Orthorhombic Fe2Au4CuPt from first principles

This crystal was built from FePd2Cu (I4/mmm; itself a constructed crystal) by replacing 50% of the Cu by Pt in an ordered pattern, then replacing Pd by Au.

r2SCAN: meta-GGA DFT (our DFT code), gave the structure
HSE06: hybrid DFT (our DFT code), relaxed for itself
PBEsol: plane-wave DFT (our DFT code), relaxed for itself
PET-OMat-S: machine-learned potential, relaxed for itself

Computing times, on virtual CPUs of a shared AMD EPYC server
Method | k-points | One run
r2SCAN (our DFT code) | 9×9×7 | 2.6 min on 2 CPUs
PBEsol (our DFT code) | 9×9×7 | 2.2 min on 1 CPU
r2SCAN+SOC (VASP) | 9×9×7 | not given
mBEEF (VASP) | 9×9×7 | not given
r2SCAN+rVV10 (our DFT code) | 9×9×7 | 69 s on 2 CPUs
HSE06 (our DFT code) | 7×7×6 | 98 s on 12 CPUs
PET-OMat-S | n/a | under 1 s on 1 CPU
PBEsol+DMFT (w2dynamics) | 8×8×6 | not given
One run is the wall time to compute the 8-atom cell from scratch, at fixed geometry with those k-points, plus any analysis of its bands, orbitals and charges, which differs between methods. DMFT's k-points and times are for primitive cells, which can have fewer atoms, and one run covers its bands and all the iterations of its loop.

HSE06 tends to make a metal's bands too wide and its moments too large, so a GGA is often nearer to measurement. The density of states is a broadened average over interpolated bands, and can be 20% or more from the value at the Fermi level itself. Bulk Fe2Au4CuPt was computed with parallel spins. At its relaxed geometry under PBEsol, the lower of two antiparallel starts ends about 45 meV per magnetic atom higher, and no other order was tried.

Property | r2SCAN | HSE06 | PBEsol | PET-OMat-S
Formation energy (eV/atom) | 0.038 | −0.106 | 0.096 | 0.064
Spin moment per atom (μB) | 0.84 | 0.91 | 0.78 | n/a
Volume per atom (Å³) | 15.42 | 15.82 | 14.92 | 15.61
Bulk modulus (GPa) | n/a | n/a | 183 | 150
Density of states at E_F (states/eV per atom) | 0.58 | 0.32 | 0.79 | n/a
Shear modulus (GPa) | n/a | n/a | 40 | 36
Debye temperature from elasticity (K) | n/a | n/a | 215 | 206

It has no band gap in r2SCAN. It has none in HSE06 either. Dynamical mean-field theory (PBEsol+DMFT in w2dynamics; U = 6.6 eV and J = 0.82 eV on Fe d) describes the paramagnet at 600 K. Such results depend on U and J. The paramagnet is a metal whose carriers scatter strongly off the large moments of Fe, so no mass enhancement is given. It has unscreened d moments of up to 2.8 μB.

At 0 K, r2SCAN finds no imaginary vibration at the zone centre. In r2SCAN it is unstable against its elements.

The crystal is orthorhombic (Cmmm). Its primitive cell in POSCAR format:
Fe2Au4CuPt
1.0
-2.0171 -2.0171 -3.7112
-2.0171 -2.0171 3.7112
-4.1188 4.1188 0
Fe Pt Cu Au
2 1 1 4
Direct
0 0 0
0.5 0.5 0.5
0.5 0.5 0
0 0 0.5
0.5 0 0.2583
0 0.5 0.7417
0.5 0 0.7417
0 0.5 0.2583